Relaxed structures: Pm-3m SrTiO3(100) on C2221 Y3TaO7(010)

4 cells of SrTiO3(100) on 1 of Y3TaO7(010), with [001] along [001]; the film is strained by −4.5% and −4.9% in the plane and +3.4% along its normal. The learned potential PET-MAD placed the film on the substrate, for up to three pairs of terminations. DFT then relaxed up to 6 Å on each side of the interface, with the rest of the substrate held and the rest of the film rigid, and the same atoms of each slab alone.

The interface (116 O, 20 Sr, 8 Ta, 20 Ti and 24 Y atoms), relaxed in r2SCAN+rVV10:
188
Lattice="7.4245 0 0 0 7.4513 0 0 0 56" pbc="T T F"
O 1.857 7.445 7.105
Y 1.898 1.614 8.384
Y 1.816 5.825 8.386
O 1.857 3.72 9.132
O 3.884 1.573 9.432
O 7.311 1.581 9.392
O 3.827 5.861 9.397
O 7.254 5.867 9.44
O 1.857 7.448 10.008
Ta 3.769 0.025 10.571
Ta 7.372 7.423 10.571
Y 0.109 3.518 10.654
Y 3.6 3.925 10.659
O 5.569 7.449 11.34
O 5.569 3.727 11.749
O 0.178 1.525 11.945
O 3.531 5.932 11.949
O 3.42 1.295 12.032
O 1.853 3.727 12.012
O 0.297 6.171 12.041
Y 5.521 1.727 13.047
Y 5.618 5.725 13.046
Y 1.804 1.944 13.413
Y 1.91 5.505 13.417
O 5.568 0 14.414
O 1.856 0 14.515
O 7.117 2.353 14.531
O 4.02 5.098 14.531
O 3.9 2.202 14.578
O 7.236 5.249 14.578
O 1.856 3.726 15.162
Y 3.712 0.195 15.866
Ta 0 3.718 15.866
Ta 3.712 3.733 15.866
Y 0 7.256 15.866
O 5.568 3.726 16.571
O 5.568 0 17.217
O 3.524 2.202 17.154
O 0.308 2.353 17.201
O 3.405 5.098 17.201
O 0.188 5.249 17.154
O 1.856 0 17.319
Y 5.622 1.991 18.299
Y 5.515 5.46 18.299
Y 1.91 1.735 18.667
Y 1.802 5.716 18.667
O 5.568 3.726 19.647
O 1.856 3.726 19.748
O 4.02 1.372 19.765
O 7.236 1.524 19.812
O 3.9 5.928 19.812
O 7.117 6.079 19.765
O 1.856 0 20.395
Ta 3.712 0.008 21.1
Y 0 3.531 21.1
Y 3.712 3.921 21.1
Ta 0 7.444 21.1
O 5.568 0 21.804
O 3.405 1.372 22.435
O 0.188 1.524 22.388
O 3.524 5.928 22.388
O 0.308 6.079 22.435
O 5.568 3.726 22.451
O 1.856 3.726 22.552
Y 5.56 5.668 23.461
Y 5.508 1.826 23.572
Y 1.951 5.429 23.908
Y 1.846 2.022 23.957
O 5.54 7.432 24.748
O 3.993 4.94 24.878
O 3.888 2.327 24.959
O 7.186 5.142 24.961
O 1.856 7.427 25.032
O 7.258 2.192 25.326
O 1.835 3.803 25.797
Y 7.274 7.336 26.04
Y 3.817 0.167 26.159
Ta 0.002 3.925 26.448
Ta 3.678 3.808 26.503
O 5.572 3.637 26.874
O 3.673 5.675 27.259
O 3.46 1.956 27.376
O 5.671 0.197 27.518
O 0.016 5.581 27.455
O 0.094 3.103 28.409
Y 5.293 1.982 28.703
Y 5.492 5.712 28.669
O 3.931 3.849 28.783
O 5.642 0.175 30.186
Ti 0.183 3.555 30.19
O 7.206 5.504 30.347
Ti 3.71 3.751 30.542
O 3.679 1.797 30.605
O 5.754 3.389 30.574
O 4.197 5.588 30.71
O 0.302 1.731 30.759
O 1.912 3.9 30.843
O 1.972 7.103 30.768
Ti 0.118 7.322 30.816
Ti 3.777 7.416 30.921
Sr 5.732 1.892 32.629
O 7.402 7.255 32.633
Sr 1.935 1.902 32.657
Sr 5.708 5.383 32.702
O 3.932 7.428 32.718
O 3.851 3.646 32.783
Sr 1.946 5.467 32.773
O 0.099 3.686 32.879
O 1.969 0.27 34.664
Ti 0.115 3.641 34.744
Ti 3.834 3.641 34.741
O 7.182 1.749 34.751
O 4.204 1.767 34.784
O 1.984 3.278 34.804
O 5.68 4 34.83
O 0.478 5.526 34.819
O 3.477 5.525 34.768
O 5.686 6.986 34.776
Ti 3.839 7.383 34.845
Ti 0.102 7.362 34.865
Sr 1.976 1.78 36.815
Sr 5.688 1.78 36.815
O 0.12 3.643 36.815
O 3.832 3.643 36.815
Sr 1.976 5.506 36.815
Sr 5.688 5.506 36.815
O 0.12 7.369 36.815
O 3.832 7.369 36.815
O 0.12 1.78 38.833
O 3.832 1.78 38.833
Ti 0.12 3.643 38.833
O 1.976 3.643 38.833
Ti 3.832 3.643 38.833
O 5.688 3.643 38.833
O 0.12 5.506 38.833
O 3.832 5.506 38.833
Ti 0.12 7.369 38.833
O 1.976 7.369 38.833
Ti 3.832 7.369 38.833
O 5.688 7.369 38.833
Sr 1.976 1.78 40.851
Sr 5.688 1.78 40.851
O 0.12 3.643 40.851
O 3.832 3.643 40.851
Sr 1.976 5.506 40.851
Sr 5.688 5.506 40.851
O 0.12 7.369 40.851
O 3.832 7.369 40.851
O 0.12 1.78 42.869
O 3.832 1.78 42.869
Ti 0.12 3.643 42.869
O 1.976 3.643 42.869
Ti 3.832 3.643 42.869
O 5.688 3.643 42.869
O 0.12 5.506 42.869
O 3.832 5.506 42.869
Ti 0.12 7.369 42.869
O 1.976 7.369 42.869
Ti 3.832 7.369 42.869
O 5.688 7.369 42.869
Sr 1.977 1.78 44.846
Sr 5.689 1.78 44.846
Sr 1.977 5.505 44.846
Sr 5.689 5.505 44.846
O 0.119 3.642 44.869
O 3.831 3.642 44.869
O 0.119 7.368 44.869
O 3.831 7.368 44.869
O 0.118 1.778 46.891
O 3.83 1.778 46.891
Ti 0.12 3.643 46.925
O 1.975 3.639 46.887
Ti 3.832 3.643 46.925
O 5.688 3.639 46.887
O 0.118 5.504 46.891
O 3.83 5.504 46.891
Ti 0.12 7.368 46.925
O 1.975 7.365 46.887
Ti 3.832 7.368 46.925
O 5.688 7.365 46.887
Sr 1.977 1.781 48.758
Sr 5.689 1.781 48.758
Sr 1.977 5.506 48.758
Sr 5.689 5.506 48.758
O 0.119 3.641 48.901
O 3.831 3.641 48.901
O 0.119 7.367 48.901
O 3.831 7.367 48.901

The strained slab of Pm-3m SrTiO3(100) alone (60 O, 20 Sr and 20 Ti atoms), relaxed in r2SCAN+rVV10:
100
Lattice="7.4245 0 0 0 7.4513 0 0 0 32" pbc="T T F"
O 5.69 0.119 6.875
O 5.69 3.442 6.877
O 1.978 3.845 6.875
O 1.978 7.168 6.876
O 0.318 1.78 7.017
O 3.638 1.78 7.018
O 4.03 5.506 7.017
O 7.35 5.506 7.018
Ti 0.121 3.643 7.073
Ti 3.833 3.643 7.073
Ti 0.121 7.369 7.073
Ti 3.834 7.368 7.073
Sr 1.978 1.78 8.904
Sr 5.689 1.78 8.862
Sr 1.977 5.506 8.861
Sr 5.69 5.506 8.904
O 0.122 3.643 8.981
O 3.833 3.644 8.981
O 0.121 7.369 8.981
O 3.834 7.368 8.981
O 1.977 0.279 10.999
O 4.193 1.78 10.993
O 7.186 1.78 10.994
O 1.977 3.281 10.999
Ti 0.121 3.643 11.016
Ti 3.834 3.643 11.016
O 5.689 4.005 10.999
O 0.48 5.506 10.993
O 3.474 5.506 10.993
O 5.689 7.007 10.999
Ti 0.121 7.369 11.016
Ti 3.834 7.369 11.016
Sr 1.977 1.78 13.018
Sr 5.689 1.78 13.018
O 0.121 3.643 13.018
O 3.833 3.643 13.018
Sr 1.977 5.506 13.018
Sr 5.689 5.506 13.018
O 0.121 7.369 13.018
O 3.833 7.369 13.018
O 0.121 1.78 15.036
O 3.833 1.78 15.036
Ti 0.121 3.643 15.036
O 1.977 3.643 15.036
Ti 3.833 3.643 15.036
O 5.689 3.643 15.036
O 0.121 5.506 15.036
O 3.833 5.506 15.036
Ti 0.121 7.369 15.036
O 1.977 7.369 15.036
Ti 3.833 7.369 15.036
O 5.689 7.369 15.036
Sr 1.977 1.78 17.054
Sr 5.689 1.78 17.054
O 0.121 3.643 17.054
O 3.833 3.643 17.054
Sr 1.977 5.506 17.054
Sr 5.689 5.506 17.054
O 0.121 7.369 17.054
O 3.833 7.369 17.054
O 0.121 1.78 19.072
O 3.833 1.78 19.072
Ti 0.121 3.643 19.072
O 1.977 3.643 19.072
Ti 3.833 3.643 19.072
O 5.689 3.643 19.072
O 0.121 5.506 19.072
O 3.833 5.506 19.072
Ti 0.121 7.369 19.072
O 1.977 7.369 19.072
Ti 3.833 7.369 19.072
O 5.689 7.369 19.072
Sr 1.978 1.78 21.049
Sr 5.691 1.78 21.049
Sr 1.978 5.505 21.049
Sr 5.691 5.505 21.049
O 0.121 3.642 21.072
O 3.833 3.642 21.072
O 0.121 7.368 21.072
O 3.833 7.368 21.072
O 0.12 1.778 23.093
O 3.832 1.778 23.093
Ti 0.122 3.643 23.127
O 1.977 3.639 23.089
Ti 3.834 3.643 23.127
O 5.689 3.639 23.089
O 0.12 5.504 23.093
O 3.832 5.504 23.093
Ti 0.122 7.368 23.127
O 1.977 7.365 23.089
Ti 3.834 7.368 23.127
O 5.689 7.365 23.089
Sr 1.978 1.781 24.961
Sr 5.691 1.781 24.961
Sr 1.978 5.506 24.961
Sr 5.691 5.506 24.961
O 0.12 3.641 25.104
O 3.832 3.641 25.104
O 0.12 7.367 25.104
O 3.832 7.367 25.104

The interface (116 O, 20 Sr, 8 Ta, 20 Ti and 24 Y atoms), relaxed in r2SCAN+rVV10:
188
Lattice="7.4245 0 0 0 7.4513 0 0 0 56" pbc="T T F"
O 1.857 7.445 6.946
Y 1.898 1.614 8.225
Y 1.816 5.825 8.228
O 1.857 3.72 8.973
O 7.311 1.581 9.233
O 3.827 5.861 9.238
O 3.884 1.573 9.273
O 7.254 5.867 9.281
O 1.857 7.448 9.849
Ta 3.769 0.025 10.412
Ta 7.372 7.423 10.412
Y 0.109 3.518 10.495
Y 3.6 3.925 10.5
O 5.569 7.449 11.181
O 5.569 3.727 11.59
O 0.178 1.525 11.786
O 3.531 5.932 11.791
O 3.42 1.295 11.873
O 1.853 3.727 11.853
O 0.297 6.171 11.883
Y 5.521 1.727 12.888
Y 5.618 5.725 12.887
Y 1.804 1.944 13.254
Y 1.91 5.505 13.258
O 5.568 0 14.255
O 1.856 0 14.357
O 3.9 2.202 14.42
O 7.117 2.353 14.373
O 4.02 5.098 14.373
O 7.236 5.249 14.42
O 1.856 3.726 15.003
Y 3.712 0.195 15.708
Ta 0 3.718 15.708
Ta 3.712 3.733 15.708
Y 0 7.256 15.708
O 5.568 3.726 16.412
O 3.524 2.202 16.996
O 0.308 2.353 17.043
O 3.405 5.098 17.043
O 0.188 5.249 16.996
O 5.568 0 17.059
O 1.856 0 17.16
Y 5.622 1.991 18.14
Y 5.515 5.46 18.14
Y 1.91 1.735 18.508
Y 1.802 5.716 18.508
O 5.568 3.726 19.488
O 4.02 1.372 19.606
O 1.856 3.726 19.59
O 7.117 6.079 19.606
O 7.236 1.524 19.653
O 3.9 5.928 19.653
O 1.856 0 20.236
Ta 3.712 0.008 20.941
Y 0 3.531 20.941
Y 3.712 3.921 20.941
Ta 0 7.444 20.941
O 5.568 0 21.645
O 0.188 1.524 22.229
O 3.524 5.928 22.229
O 3.405 1.372 22.276
O 5.568 3.726 22.292
O 0.308 6.079 22.276
O 1.856 3.726 22.393
Y 5.54 1.789 23.371
Y 5.598 5.662 23.371
Y 1.804 2.012 23.761
Y 1.91 5.44 23.763
O 5.57 0.001 24.651
O 3.898 2.216 24.847
O 7.241 5.236 24.843
O 7.17 2.305 24.88
O 3.966 5.153 24.891
O 1.856 0.001 24.978
O 1.859 3.725 25.473
Y 3.835 0.254 25.988
Y 7.303 7.2 25.989
Ta 0.057 3.692 26.292
Ta 3.659 3.76 26.299
O 5.57 3.725 26.668
O 3.583 2.112 27.433
O 0.134 5.338 27.423
O 5.566 7.45 27.399
O 0.238 2.307 27.578
O 3.475 5.131 27.6
Y 5.612 1.956 28.43
Y 5.538 5.492 28.431
O 5.554 3.723 29.43
O 5.56 1.502 30.684
O 5.546 5.955 30.675
Sr 3.572 3.732 30.77
Sr 3.579 0.005 30.889
O 1.84 1.871 30.886
Sr 0.031 3.727 30.851
O 1.84 5.586 30.887
Sr 0.062 7.446 30.957
O 5.237 3.728 32.576
O 3.719 1.51 32.824
Ti 5.552 1.842 32.78
Ti 1.842 1.879 32.807
O 7.405 2.216 32.802
O 7.404 5.242 32.797
Ti 1.842 5.577 32.809
Ti 5.55 5.615 32.789
O 3.718 5.948 32.825
O 1.528 0.003 32.897
O 5.949 0.002 32.935
O 2.211 3.728 32.891
O 5.556 1.919 34.809
O 5.556 5.537 34.807
Sr 0.008 0.004 34.913
Sr 3.699 0.004 34.876
O 1.85 1.868 34.866
Sr 0.01 3.728 34.882
Sr 3.715 3.726 34.878
O 1.848 5.589 34.865
O 1.853 0.003 36.857
O 5.565 0.003 36.857
Ti 1.853 1.866 36.857
O 3.709 1.866 36.857
Ti 5.565 1.866 36.857
O 7.421 1.866 36.857
O 1.853 3.729 36.857
O 5.565 3.729 36.857
Ti 1.853 5.592 36.857
O 3.709 5.592 36.857
Ti 5.565 5.592 36.857
O 7.421 5.592 36.857
Sr 3.709 0.003 38.875
Sr 7.421 0.003 38.875
O 1.853 1.866 38.875
O 5.565 1.866 38.875
Sr 3.709 3.729 38.875
Sr 7.421 3.729 38.875
O 1.853 5.592 38.875
O 5.565 5.592 38.875
O 1.853 0.003 40.893
O 5.565 0.003 40.893
Ti 1.853 1.866 40.893
O 3.709 1.866 40.893
Ti 5.565 1.866 40.893
O 7.421 1.866 40.893
O 1.853 3.729 40.893
O 5.565 3.729 40.893
Ti 1.853 5.592 40.893
O 3.709 5.592 40.893
Ti 5.565 5.592 40.893
O 7.421 5.592 40.893
Sr 3.709 0.003 42.911
Sr 7.421 0.003 42.911
O 1.853 1.866 42.911
O 5.565 1.866 42.911
Sr 3.709 3.729 42.911
Sr 7.421 3.729 42.911
O 1.853 5.592 42.911
O 5.565 5.592 42.911
O 1.854 0.001 44.902
O 5.566 0.001 44.902
Ti 1.853 1.868 44.899
O 3.709 1.86 44.939
Ti 5.565 1.868 44.899
O 7.422 1.86 44.939
O 1.854 3.726 44.902
O 5.566 3.726 44.902
Ti 1.853 5.593 44.899
O 3.709 5.586 44.939
Ti 5.565 5.593 44.899
O 7.422 5.586 44.939
O 1.854 1.865 46.925
O 5.566 1.865 46.925
O 1.854 5.59 46.925
O 5.566 5.59 46.925
Sr 3.711 0.002 46.989
Sr 7.423 0.002 46.989
Sr 3.711 3.728 46.989
Sr 7.423 3.728 46.989
O 1.865 0.001 48.836
O 5.577 0.001 48.836
Ti 1.852 1.865 48.829
Ti 5.564 1.865 48.829
O 1.865 3.726 48.836
O 5.577 3.726 48.836
Ti 1.852 5.591 48.829
Ti 5.564 5.591 48.829
O 0.004 1.864 49.086
O 3.716 1.864 49.086
O 0.004 5.59 49.086
O 3.716 5.59 49.086

The strained slab of Pm-3m SrTiO3(100) alone (60 O, 20 Sr and 20 Ti atoms), relaxed in r2SCAN+rVV10:
100
Lattice="7.4245 0 0 0 7.4513 0 0 0 32" pbc="T T F"
Sr 3.711 0.005 6.929
Sr 7.423 0.006 6.932
O 1.855 1.869 6.855
O 5.568 1.869 6.855
Sr 3.712 3.732 6.932
Sr 7.423 3.733 6.929
O 1.856 5.594 6.855
O 5.567 5.594 6.855
Ti 1.855 1.869 8.837
Ti 5.567 1.869 8.837
Ti 1.855 5.595 8.838
Ti 5.567 5.595 8.838
O 2.232 0.006 8.867
O 5.191 0.006 8.867
O 7.423 1.486 8.871
O 3.711 2.251 8.87
O 1.478 3.732 8.867
O 5.944 3.731 8.867
O 3.711 5.212 8.87
O 7.423 5.976 8.87
Sr 3.711 0.006 10.942
Sr 7.423 0.006 10.942
O 1.855 1.869 10.889
O 5.567 1.869 10.889
Sr 3.711 3.731 10.942
Sr 7.423 3.731 10.942
O 1.855 5.595 10.888
O 5.567 5.594 10.888
O 1.855 0.006 12.908
O 5.567 0.006 12.908
Ti 1.855 1.869 12.908
O 3.711 1.869 12.908
Ti 5.567 1.869 12.908
O 7.423 1.869 12.908
O 1.855 3.732 12.908
O 5.567 3.732 12.908
Ti 1.855 5.595 12.908
O 3.711 5.595 12.908
Ti 5.567 5.595 12.908
O 7.423 5.595 12.908
Sr 3.711 0.006 14.926
Sr 7.423 0.006 14.926
O 1.855 1.869 14.926
O 5.567 1.869 14.926
Sr 3.711 3.732 14.926
Sr 7.423 3.732 14.926
O 1.855 5.595 14.926
O 5.567 5.595 14.926
O 1.855 0.006 16.944
O 5.567 0.006 16.944
Ti 1.855 1.869 16.944
O 3.711 1.869 16.944
Ti 5.567 1.869 16.944
O 7.423 1.869 16.944
O 1.855 3.732 16.944
O 5.567 3.732 16.944
Ti 1.855 5.595 16.944
O 3.711 5.595 16.944
Ti 5.567 5.595 16.944
O 7.423 5.595 16.944
Sr 3.711 0.006 18.962
Sr 7.423 0.006 18.962
O 1.855 1.869 18.962
O 5.567 1.869 18.962
Sr 3.711 3.732 18.962
Sr 7.423 3.732 18.962
O 1.855 5.595 18.962
O 5.567 5.595 18.962
O 1.856 0.004 20.953
O 5.568 0.004 20.953
Ti 1.855 1.871 20.95
O 3.711 1.863 20.99
Ti 5.567 1.871 20.95
O 7.424 1.863 20.99
O 1.856 3.729 20.953
O 5.568 3.729 20.953
Ti 1.855 5.596 20.95
O 3.711 5.589 20.99
Ti 5.567 5.596 20.95
O 7.424 5.589 20.99
Sr 0.001 0.005 23.04
Sr 3.713 0.005 23.04
O 1.856 1.868 22.976
O 5.568 1.868 22.976
Sr 0.001 3.731 23.04
Sr 3.713 3.731 23.04
O 1.856 5.593 22.976
O 5.568 5.593 22.976
O 1.867 0.004 24.887
O 5.579 0.004 24.887
Ti 1.854 1.868 24.88
Ti 5.566 1.868 24.88
O 1.867 3.729 24.887
O 5.579 3.729 24.887
Ti 1.854 5.594 24.88
Ti 5.566 5.594 24.88
O 0.006 1.867 25.137
O 3.718 1.867 25.137
O 0.006 5.593 25.137
O 3.718 5.593 25.137
